Relaxed structures from a DFT study of Si substituting for Ti at the coincidence interface of C54 TiSi2(001) with Ta-terminated WC-type TaN(0001)

They can include metastable forms and reference structures, such as a clean host or a free molecule. Learned potentials proposed many of the starting structures, and made any amorphous part.

A slab (N57Si84Ta76Ti42), relaxed in r2SCAN with the first 59 atoms held:
259
Lattice="11.873 4.1324 0 2.3153 12.3972 0 0 0 34.83" pbc="T T F"
N 11.844 4.145 13.745
N 8.96 4.377 13.738
N 6.085 4.59 13.733
N 10.556 6.762 13.746
N 7.686 6.989 13.722
N 4.837 7.207 13.717
N 1.982 7.398 13.747
N 12.201 9.172 13.735
N 6.466 9.595 13.705
N 3.54 9.807 13.711
N 9.671 14.342 13.713
N 4.454 2.196 13.775
N 1.575 2.393 13.783
N 3.201 4.788 13.755
N 9.325 9.377 13.777
N 10.945 11.767 13.788
N 8.063 11.978 13.762
N 5.159 12.203 13.761
N 12.563 14.166 13.763
Ta 7.452 3.585 15.12
Ta 4.952 8.907 15.101
Ta 4.6 3.892 15.247
Ta 1.677 4.059 15.21
Ta 11.893 5.793 15.221
Ta 8.993 6.063 15.205
Ta 6.201 6.26 15.228
Ta 3.402 6.442 15.21
Ta 10.73 8.451 15.205
Ta 7.803 8.623 15.22
Ta 2.095 9.028 15.248
Ta 12.369 10.837 15.216
Ta 6.556 11.261 15.179
Ta 3.634 11.432 15.209
Ta 11.091 13.462 15.218
Ta 8.157 13.649 15.183
Ta 2.965 1.464 15.34
Ta 9.436 11.041 15.331
Ta 12.641 15.888 15.252
Si 10.111 5.504 17.448
Si 2.297 7.098 17.423
Si 11.968 9.564 17.449
Si 7.32 9.838 17.435
Si 5.025 10.939 17.399
Si 9.688 13.972 17.405
Si 5.088 2.686 17.46
Si 5.08 5.472 17.479
Si 7.348 7.04 17.46
Si 12.4 7.008 17.458
Ti 7.539 4.386 17.619
Ti 4.884 8.118 17.614
Si 2.646 9.87 17.597
Si 12.076 15.005 17.581
Ti 2.792 4.176 17.679
Ti 9.619 8.371 17.657
Ti 11.904 12.332 17.666
Ti 2.766 12.532 17.655
Ti 7.364 12.45 17.655
Si 2.771 1.491 17.88
Si 9.625 11.016 17.877
Ta 2.973 1.469 6.51
Ta 7.47 3.642 6.503
Ta 4.588 3.86 6.507
Ta 1.707 4.078 6.51
Ta 11.966 5.819 6.509
Ta 9.086 6.036 6.504
Ta 6.204 6.253 6.501
Ta 3.323 6.47 6.504
Ta 10.701 8.429 6.508
Ta 7.821 8.647 6.503
Ta 4.939 8.864 6.5
Ta 2.058 9.081 6.504
Ta 12.316 10.82 6.508
Ta 9.436 11.039 6.509
Ta 6.555 11.258 6.506
Ta 3.674 11.475 6.506
Ta 11.05 13.43 6.507
Ta 8.169 13.648 6.508
Ta 12.666 15.823 6.506
N 4.471 2.192 7.983
N 1.591 2.411 7.985
N 11.849 4.152 7.981
N 8.969 4.368 7.977
N 6.086 4.585 7.976
N 3.206 4.802 7.981
N 10.585 6.762 7.981
N 7.704 6.979 7.975
N 4.822 7.195 7.974
N 1.941 7.413 7.979
N 12.2 9.153 7.983
N 9.32 9.373 7.981
N 6.439 9.59 7.975
N 3.556 9.807 7.976
N 10.934 11.763 7.983
N 8.055 11.981 7.982
N 5.172 12.2 7.981
N 12.549 14.155 7.979
N 9.668 14.371 7.98
Ta 2.971 1.469 9.411
Ta 7.468 3.642 9.397
Ta 4.586 3.859 9.404
Ta 1.706 4.077 9.408
Ta 11.964 5.819 9.407
Ta 9.084 6.036 9.399
Ta 6.204 6.253 9.395
Ta 3.322 6.469 9.399
Ta 10.7 8.429 9.405
Ta 7.821 8.647 9.398
Ta 4.939 8.864 9.392
Ta 2.058 9.08 9.4
Ta 12.316 10.82 9.406
Ta 9.436 11.039 9.409
Ta 6.554 11.258 9.401
Ta 3.672 11.475 9.402
Ta 11.05 13.429 9.404
Ta 8.168 13.647 9.404
Ta 12.665 15.823 9.402
N 4.823 7.195 10.845
N 6.442 9.592 10.847
N 3.555 9.808 10.849
N 4.466 2.191 10.867
N 1.59 2.409 10.869
N 11.846 4.152 10.86
N 8.968 4.368 10.852
N 6.084 4.584 10.852
N 3.205 4.799 10.859
N 10.582 6.762 10.859
N 7.703 6.98 10.851
N 1.944 7.412 10.858
N 12.2 9.154 10.862
N 9.322 9.376 10.861
N 10.935 11.761 10.865
N 8.057 11.98 10.861
N 5.171 12.204 10.863
N 12.551 14.155 10.859
N 9.668 14.368 10.855
Ta 2.965 1.468 12.335
Ta 7.467 3.639 12.291
Ta 4.583 3.855 12.313
Ta 1.704 4.075 12.317
Ta 11.957 5.819 12.316
Ta 9.082 6.037 12.303
Ta 6.2 6.252 12.294
Ta 3.327 6.464 12.304
Ta 10.699 8.433 12.312
Ta 7.825 8.654 12.299
Ta 4.942 8.866 12.281
Ta 2.059 9.081 12.308
Ta 12.321 10.821 12.314
Ta 9.443 11.039 12.332
Ta 6.557 11.261 12.303
Ta 3.67 11.477 12.304
Ta 11.054 13.424 12.311
Ta 8.168 13.643 12.307
Ta 12.662 15.821 12.311
Ti 3.792 6.248 19.623
Ti 8.614 6.256 19.615
Si 8.686 3.514 19.705
Si 10.969 4.835 19.718
Si 1.402 4.871 19.696
Si 6.181 4.85 19.69
Si 11 7.622 19.674
Si 6.229 7.657 19.698
Si 3.724 8.991 19.709
Ti 6.154 10.38 19.704
Si 13.293 11.8 19.723
Ti 8.563 14.524 19.712
Ti 1.459 2.142 19.809
Si 3.918 3.478 19.787
Si 8.489 9.03 19.769
Ti 10.946 10.352 19.787
Si 3.853 11.779 19.802
Si 8.531 11.795 19.826
Si 6.188 13.108 19.84
Si 10.865 13.127 19.796
Ti 13.299 14.518 19.771
Si 8.547 4.878 21.825
Ti 6.199 6.245 21.849
Si 3.846 7.625 21.833
Si 8.604 7.628 21.828
Si 1.45 0.723 21.915
Ti 3.844 2.132 21.933
Si 1.513 3.546 21.905
Si 6.267 3.535 21.865
Si 3.78 4.875 21.852
Ti 1.444 6.246 21.866
Ti 10.976 6.248 21.856
Si 6.117 8.972 21.859
Si 10.905 8.954 21.876
Ti 3.796 10.36 21.895
Ti 8.534 10.379 21.91
Si 6.199 11.746 21.919
Si 10.943 11.774 21.871
Si 13.275 13.126 21.87
Si 8.509 13.155 21.897
Ti 10.911 14.547 21.878
Si 13.324 15.908 21.879
Si 0.313 1.455 24.025
Si 7.363 2.814 24.027
Ti 5.014 4.192 23.989
Ti 9.773 4.199 23.983
Si 7.407 5.558 24.016
Si 9.721 6.915 23.953
Si 4.969 6.955 23.977
Ti 2.616 8.303 23.984
Ti 7.382 8.312 23.974
Ti 12.12 8.305 24.01
Si 5.032 9.69 24.031
Si 9.785 9.701 23.975
Si 2.584 11.085 24.007
Si 12.093 11.056 23.952
Ti 4.987 12.445 24.035
Ti 9.74 12.457 23.984
Si 7.377 13.801 24.02
Si 12.139 13.852 23.954
Si 2.609 2.821 24.077
Si 2.673 5.556 24.051
Si 7.329 11.049 24.061
Si 2.546 1.409 26.137
Si 5.1 2.761 26.063
Si 4.936 5.616 26.075
Si 9.783 5.571 26.107
Si 2.526 6.966 26.146
Si 7.463 6.96 26.078
Ti 9.77 8.322 26.084
Si 2.636 9.701 26.102
Si 12.131 9.74 26.088
Si 9.704 11.064 26.097
Ti 12.106 12.454 26.051
Si 9.821 13.8 26.115
Si 12.075 15.2 26.101
Si 12.091 6.979 26.186
Ti 4.998 8.283 26.214
Si 7.414 9.65 26.171
Si 4.989 11.054 26.192
Ti 2.6 12.446 26.203
Ti 7.353 12.467 26.215
Ti 2.707 4.164 26.332
Ti 7.331 4.205 26.254
Si 3.86 1.921 28.041
Si 6.178 6.541 28.039
Si 8.744 3.451 28.227
Si 5.141 4.203 28.185
Si 10.778 4.903 28.232
Si 3.661 9.117 28.229
Ti 10.922 10.461 28.224
Si 8.591 11.578 28.202
Ti 8.693 14.408 28.217
Ti 13.342 14.604 28.209
Ti 1.327 2.087 28.319
Si 1.161 4.955 28.256
Ti 3.624 6.283 28.29
Ti 8.671 6.35 28.262
Si 10.902 7.767 28.304
Si 8.612 8.988 28.298
Ti 6.186 10.201 28.264
Si 4.076 11.759 28.326
Si 13.219 11.934 28.29
Si 11.045 13.141 28.266
Si 2.929 3.912 29.27

A slab (N57Si84Ta76Ti42), relaxed in r2SCAN with the first 59 atoms held:
259
Lattice="11.873 4.1324 0 2.3153 12.3972 0 0 0 34.83" pbc="T T F"
N 11.844 4.145 13.745
N 8.96 4.377 13.738
N 6.085 4.59 13.733
N 10.556 6.762 13.746
N 7.686 6.989 13.722
N 4.837 7.207 13.717
N 1.982 7.398 13.747
N 12.201 9.172 13.735
N 6.466 9.595 13.705
N 3.54 9.807 13.711
N 9.671 14.342 13.713
N 4.454 2.196 13.775
N 1.575 2.393 13.783
N 3.201 4.788 13.755
N 9.325 9.377 13.777
N 10.945 11.767 13.788
N 8.063 11.978 13.762
N 5.159 12.203 13.761
N 12.563 14.166 13.763
Ta 7.452 3.585 15.12
Ta 4.952 8.907 15.101
Ta 4.6 3.892 15.247
Ta 1.677 4.059 15.21
Ta 11.893 5.793 15.221
Ta 8.993 6.063 15.205
Ta 6.201 6.26 15.228
Ta 3.402 6.442 15.21
Ta 10.73 8.451 15.205
Ta 7.803 8.623 15.22
Ta 2.095 9.028 15.248
Ta 12.369 10.837 15.216
Ta 6.556 11.261 15.179
Ta 3.634 11.432 15.209
Ta 11.091 13.462 15.218
Ta 8.157 13.649 15.183
Ta 2.965 1.464 15.34
Ta 9.436 11.041 15.331
Ta 12.641 15.888 15.252
Si 10.111 5.504 17.448
Si 2.297 7.098 17.423
Si 11.968 9.564 17.449
Si 7.32 9.838 17.435
Si 5.025 10.939 17.399
Si 9.688 13.972 17.405
Si 5.088 2.686 17.46
Si 5.08 5.472 17.479
Si 7.348 7.04 17.46
Si 12.4 7.008 17.458
Ti 7.539 4.386 17.619
Ti 4.884 8.118 17.614
Si 2.646 9.87 17.597
Si 12.076 15.005 17.581
Ti 2.792 4.176 17.679
Ti 9.619 8.371 17.657
Ti 11.904 12.332 17.666
Ti 2.766 12.532 17.655
Ti 7.364 12.45 17.655
Si 2.771 1.491 17.88
Si 9.625 11.016 17.877
Ta 2.973 1.469 6.51
Ta 7.47 3.642 6.503
Ta 4.588 3.86 6.507
Ta 1.707 4.078 6.51
Ta 11.966 5.819 6.509
Ta 9.086 6.036 6.504
Ta 6.204 6.253 6.501
Ta 3.323 6.47 6.504
Ta 10.701 8.429 6.508
Ta 7.821 8.647 6.503
Ta 4.939 8.864 6.5
Ta 2.058 9.081 6.504
Ta 12.316 10.82 6.508
Ta 9.436 11.039 6.509
Ta 6.555 11.258 6.506
Ta 3.674 11.475 6.506
Ta 11.05 13.43 6.507
Ta 8.169 13.648 6.508
Ta 12.666 15.823 6.506
N 4.471 2.192 7.983
N 1.591 2.411 7.985
N 11.849 4.152 7.981
N 8.969 4.368 7.977
N 6.086 4.585 7.976
N 3.206 4.802 7.981
N 10.585 6.762 7.981
N 7.704 6.979 7.975
N 4.822 7.195 7.974
N 1.941 7.413 7.979
N 12.2 9.153 7.983
N 9.32 9.373 7.981
N 6.439 9.59 7.975
N 3.556 9.807 7.976
N 10.934 11.763 7.983
N 8.055 11.981 7.982
N 5.172 12.2 7.981
N 12.549 14.155 7.979
N 9.668 14.371 7.98
Ta 2.971 1.469 9.411
Ta 7.468 3.642 9.397
Ta 4.586 3.858 9.404
Ta 1.707 4.077 9.408
Ta 11.964 5.819 9.407
Ta 9.084 6.036 9.399
Ta 6.204 6.253 9.395
Ta 3.322 6.469 9.399
Ta 10.7 8.429 9.405
Ta 7.821 8.647 9.398
Ta 4.939 8.864 9.392
Ta 2.058 9.08 9.4
Ta 12.316 10.82 9.406
Ta 9.436 11.039 9.409
Ta 6.554 11.258 9.401
Ta 3.672 11.475 9.401
Ta 11.05 13.429 9.404
Ta 8.168 13.647 9.404
Ta 12.665 15.823 9.402
N 4.823 7.195 10.845
N 6.442 9.592 10.847
N 3.555 9.808 10.849
N 4.466 2.191 10.867
N 1.59 2.409 10.869
N 11.846 4.152 10.86
N 8.968 4.368 10.852
N 6.084 4.584 10.852
N 3.205 4.799 10.859
N 10.582 6.762 10.859
N 7.703 6.98 10.851
N 1.944 7.412 10.858
N 12.2 9.154 10.862
N 9.322 9.376 10.861
N 10.935 11.761 10.864
N 8.057 11.98 10.861
N 5.171 12.204 10.863
N 12.551 14.155 10.859
N 9.668 14.368 10.854
Ta 2.965 1.468 12.334
Ta 7.467 3.639 12.291
Ta 4.583 3.855 12.313
Ta 1.704 4.075 12.317
Ta 11.957 5.819 12.316
Ta 9.082 6.037 12.303
Ta 6.2 6.252 12.294
Ta 3.327 6.464 12.304
Ta 10.699 8.433 12.312
Ta 7.825 8.654 12.299
Ta 4.942 8.866 12.281
Ta 2.059 9.081 12.308
Ta 12.321 10.821 12.314
Ta 9.443 11.039 12.332
Ta 6.557 11.261 12.303
Ta 3.67 11.477 12.304
Ta 11.054 13.424 12.311
Ta 8.168 13.643 12.307
Ta 12.662 15.821 12.311
Ti 3.795 6.252 19.622
Ti 8.616 6.258 19.616
Si 8.682 3.51 19.702
Si 10.973 4.839 19.719
Si 1.407 4.879 19.698
Si 6.188 4.852 19.684
Si 11.002 7.627 19.677
Si 6.232 7.66 19.693
Si 3.723 8.988 19.707
Ti 6.153 10.377 19.7
Si 13.294 11.8 19.727
Ti 8.563 14.52 19.71
Ti 1.462 2.146 19.803
Si 3.916 3.479 19.778
Si 8.486 9.026 19.773
Ti 10.944 10.355 19.802
Si 3.852 11.777 19.792
Si 8.529 11.789 19.829
Si 6.191 13.104 19.831
Si 10.861 13.119 19.803
Ti 13.296 14.516 19.778
Si 6.268 3.534 21.847
Si 3.789 4.882 21.842
Si 8.555 4.879 21.822
Ti 6.196 6.253 21.836
Si 3.851 7.626 21.838
Si 8.615 7.63 21.84
Si 1.455 0.721 21.893
Ti 3.851 2.129 21.912
Si 1.504 3.548 21.899
Ti 1.432 6.254 21.874
Ti 10.967 6.256 21.858
Si 6.127 8.971 21.857
Si 10.898 8.957 21.904
Ti 3.799 10.356 21.882
Ti 8.552 10.37 21.916
Si 6.196 11.742 21.901
Si 10.949 11.775 21.902
Si 13.269 13.122 21.888
Si 8.521 13.15 21.9
Ti 10.928 14.539 21.878
Si 13.321 15.912 21.88
Si 7.434 5.588 23.949
Si 0.31 1.449 23.98
Si 2.611 2.805 24.029
Si 7.372 2.803 23.971
Ti 5.028 4.194 23.982
Ti 9.773 4.194 23.989
Si 2.679 5.569 23.994
Si 4.973 6.931 23.998
Si 9.737 6.94 24.013
Ti 2.626 8.306 23.995
Ti 7.383 8.315 23.986
Ti 12.143 8.323 24.024
Si 5.027 9.691 24.024
Si 9.8 9.699 24.037
Si 7.326 11.05 24.003
Si 2.571 11.059 23.977
Si 12.086 11.066 24.014
Ti 4.979 12.447 24.016
Ti 9.726 12.444 24.016
Si 7.38 13.833 24.002
Si 12.136 13.828 24.016
Si 5.019 2.779 26.117
Ti 7.423 4.201 26.09
Si 5.093 5.556 26.131
Si 9.85 5.56 26.139
Si 2.616 6.925 26.124
Si 7.409 6.912 26.104
Si 12.177 6.9 26.127
Si 2.586 9.725 26.11
Si 7.352 9.712 26.122
Si 12.143 9.714 26.146
Ti 2.602 12.448 26.102
Ti 7.339 12.438 26.124
Si 9.736 13.872 26.121
Si 12.041 15.203 26.139
Si 2.723 1.44 26.163
Ti 2.661 4.2 26.194
Ti 4.993 8.306 26.215
Ti 9.771 8.32 26.227
Si 4.912 11.069 26.158
Si 9.67 11.079 26.165
Ti 12.098 12.443 26.198
Si 4.014 3.495 28.235
Ti 3.887 6.256 28.218
Ti 8.672 6.268 28.245
Ti 10.888 10.389 28.244
Si 10.739 13.161 28.239
Ti 1.545 2.129 28.286
Si 8.561 3.567 28.28
Si 6.274 4.833 28.298
Si 11.031 4.801 28.309
Si 1.295 4.95 28.289
Si 6.398 7.499 28.25
Si 11.156 7.503 28.259
Si 1.613 7.558 28.276
Si 3.609 9.135 28.253
Si 8.369 9.121 28.264
Ti 6.09 10.354 28.259
Si 3.716 11.83 28.318
Si 8.498 11.801 28.324
Si 6.186 13.059 28.304
Ti 8.531 14.519 28.295
Ti 13.209 14.501 28.261
